Relaxed structures: Fm-3m Co(100) on F-43m GaAs(100)

5 cells of Co(100) on 2 of GaAs(100), with [031] along [001]; the film is strained by +2.0% and +2.0% in the plane and −2.2% along its normal. The learned potential PET-MAD placed the film on the substrate, for up to three pairs of terminations. DFT then relaxed up to 6 Å on each side of the interface, with the rest of the substrate held and the rest of the film rigid, and the same atoms of each slab alone.

The strained slab of Fm-3m Co(100) alone (Co35), relaxed in r2SCAN+rVV10:
35
Lattice="3.9949 3.9949 0 -3.9949 3.9949 0 0 0 24" pbc="T T F"
Co 1.933 2.632 6.922
Co -0.464 3.431 6.922
Co -2.861 4.23 6.922
Co 2.732 5.029 6.922
Co 0.335 5.828 6.922
Co 0.335 1.833 8.581
Co -2.062 2.632 8.581
Co 1.134 4.23 8.581
Co -1.263 5.029 8.581
Co -0.464 7.426 8.581
Co 1.933 2.632 10.294
Co -0.464 3.431 10.294
Co -2.861 4.23 10.294
Co 2.732 5.029 10.294
Co 0.335 5.828 10.294
Co 0.335 1.833 12
Co -2.062 2.632 12
Co 1.134 4.23 12
Co -1.263 5.029 12
Co -0.464 7.426 12
Co 1.933 2.632 13.712
Co -0.464 3.431 13.712
Co -2.861 4.23 13.712
Co 2.732 5.029 13.712
Co 0.335 5.828 13.712
Co 0.335 1.833 15.424
Co -2.062 2.632 15.424
Co 1.134 4.23 15.424
Co -1.263 5.029 15.424
Co -0.464 7.426 15.424
Co 1.933 2.632 17.136
Co -0.464 3.431 17.136
Co -2.861 4.23 17.136
Co 2.732 5.029 17.136
Co 0.335 5.828 17.136

The interface (As16Co35Ga16), relaxed in r2SCAN+rVV10:
67
Lattice="3.9949 3.9949 0 -3.9949 3.9949 0 0 0 46.08" pbc="T T F"
Ga -3.994 3.994 6.962
As -0.006 2.286 7.057
As -0.003 5.702 7.056
Ga 1.994 1.995 8.564
Ga 1.993 5.991 8.563
As -2 3.992 10.012
As 1.999 3.991 10.01
Ga 0 0 11.419
Ga 0 3.995 11.419
As 0 1.998 12.832
As 0 5.992 12.832
Ga -1.998 1.998 14.244
Ga 1.998 1.998 14.244
As -1.998 3.995 15.656
As 1.997 3.995 15.656
Ga 0 0 17.069
Ga 0 3.995 17.069
As 0 1.998 18.481
As 0 5.992 18.481
Ga -1.998 1.998 19.894
Ga 1.998 1.998 19.894
As -1.998 3.995 21.306
As 1.997 3.995 21.306
Ga 0.016 4.019 22.737
Ga -0.004 7.97 22.681
As 0.08 1.959 24.058
As 0.054 6.042 24.168
Ga -1.879 2.074 25.524
Ga -1.968 5.907 25.593
As 1.675 4.024 26.853
Ga -0.947 3.834 27.066
As 0.45 0.527 27.36
Co -2.615 2.891 28.886
Co 2.901 3.716 28.94
Co 0.574 4.523 28.931
Co -1.779 5.376 28.901
Co -0.227 2.16 28.958
Co 1.361 2.926 30.605
Co -1.045 3.75 30.578
Co -3.407 4.529 30.57
Co 2.182 5.333 30.587
Co -0.209 6.138 30.577
Co -0.224 2.134 32.289
Co -2.62 2.939 32.29
Co 2.979 3.735 32.286
Co 0.576 4.534 32.288
Co -1.818 5.331 32.292
Co 1.377 2.936 33.986
Co -1.019 3.735 33.986
Co -3.417 4.534 33.986
Co 2.176 5.333 33.986
Co -0.22 6.132 33.986
Co -0.22 2.137 35.698
Co -2.618 2.936 35.698
Co 2.975 3.735 35.698
Co 0.578 4.534 35.698
Co -1.819 5.333 35.698
Co 1.377 2.936 37.41
Co -1.019 3.735 37.41
Co -3.417 4.534 37.41
Co 2.176 5.333 37.41
Co -0.22 6.132 37.41
Co -0.22 2.137 39.123
Co -2.618 2.936 39.123
Co 2.975 3.735 39.123
Co 0.578 4.534 39.123
Co -1.819 5.333 39.123
